Relaxed surfaces of InGaAs2 (P-4m2)

Miller indices refer to the conventional cell with roughly a = 4.2 Å, c = 6.0 Å. A slab's termination, or an adsorbate's site, needn't be the most stable one. Unless it was free, the lattice is the bulk crystal's, which may come from another functional.

A (100) slab (8 As, 4 Ga and 4 In atoms), relaxed in r2SCAN with the first 8 atoms held:
16
Lattice="4.1534 0 0 0 5.9188 0 0 0 28.8771" pbc="T T F"
In 0 0 11.323
As 2.077 1.598 11.323
Ga 2.077 2.959 13.4
As 0 4.321 13.4
In 0 0 15.477
As 2.077 1.598 15.477
Ga 2.077 2.959 17.554
As 0 4.321 17.554
As 2.077 1.801 6.997
In 0 0.398 7.61
Ga 2.077 2.917 9.199
As 0 4.295 9.232
As 2.077 1.545 19.583
In 0 5.854 19.732
Ga 2.077 3.342 21.229
As 0 4.433 21.988

A (112) slab (14 As, 7 Ga and 7 In atoms), relaxed in r2SCAN:
28
Lattice="5.8739 0 0 0 8.3387 0 0 0 27.0139" pbc="T T F"
As 4.438 1.996 6.934
As 4.199 6.415 7.108
In 5.538 4.245 7.663
Ga 5.544 0 7.767
In 3.044 2.132 9.196
Ga 3.036 6.284 9.293
As 1.572 8.289 9.282
As 1.561 4.296 9.437
As 4.488 6.228 11.33
In 0.066 0.08 11.445
Ga 0.074 4.214 11.444
As 4.443 2.234 11.466
As 1.553 4.162 13.426
Ga 3.021 2.164 13.507
In 3.025 6.333 13.507
As 1.553 0.167 13.588
As 4.443 2.094 15.548
Ga 0.074 0.115 15.57
In 0.066 4.248 15.569
As 4.488 6.439 15.684
As 1.561 0.032 17.577
As 1.572 4.378 17.732
Ga 3.036 6.383 17.721
In 3.044 2.196 17.818
Ga 5.544 4.328 19.247
In 5.538 0.083 19.351
As 4.199 6.252 19.906
As 4.438 2.332 20.079

A (110) slab (20 As, 10 Ga and 10 In atoms), relaxed in r2SCAN:
40
Lattice="5.8739 0 0 0 11.8376 0 0 0 29.0247" pbc="T T F"
As 5.067 4.963 7.23
As 0.806 6.875 7.23
In 2.937 0 7.895
In 2.937 5.919 8.542
Ga 5.59 3.512 9.098
Ga 0.284 8.325 9.098
As 4.289 1.6 9.93
As 1.585 10.238 9.93
As 1.658 4.332 10.249
As 4.216 7.505 10.249
In 0 0 11.374
In 0 5.919 11.611
Ga 3.008 2.853 11.658
Ga 2.866 8.984 11.658
As 1.443 1.534 13.013
As 4.431 10.304 13.013
As 4.434 4.292 13.079
As 1.44 7.545 13.079
In 2.937 0 14.516
Ga 0.059 2.959 14.512
In 2.937 5.919 14.509
Ga 5.815 8.878 14.512
As 4.434 1.626 15.945
As 1.44 10.211 15.945
As 1.443 4.385 16.011
As 4.431 7.453 16.011
In 0 0 17.414
Ga 3.008 3.066 17.367
Ga 2.866 8.772 17.367
In 0 5.919 17.651
As 1.658 1.586 18.776
As 4.216 10.251 18.776
As 4.289 4.319 19.095
As 1.585 7.519 19.095
Ga 5.59 2.406 19.927
Ga 0.284 9.431 19.927
In 2.937 0 20.483
In 2.937 5.919 21.129
As 5.067 0.956 21.795
As 0.806 10.881 21.795

A (001) slab (12 As, 6 Ga and 6 In atoms), relaxed in r2SCAN:
24
Lattice="5.8739 0 0 0 5.8739 0 0 0 32.0964" pbc="T T F"
Ga 2.937 0 8.363
As 4.556 1.619 8.414
As 1.318 4.255 8.414
In 0 0 10.114
In 2.937 2.937 10.114
As 1.465 1.472 11.726
As 4.409 4.402 11.726
Ga 2.937 0 13.081
Ga 0 2.937 13.091
As 4.404 1.467 14.45
As 1.47 4.407 14.45
In 0 0 16.048
In 2.937 2.937 16.048
As 1.467 1.47 17.647
As 4.407 4.404 17.647
Ga 2.937 0 19.006
Ga 0 2.937 19.015
As 4.402 1.465 20.371
As 1.472 4.409 20.371
In 0 0 21.982
In 2.937 2.937 21.982
As 1.619 1.318 23.683
Ga 0 2.937 23.734
As 4.255 4.556 23.683
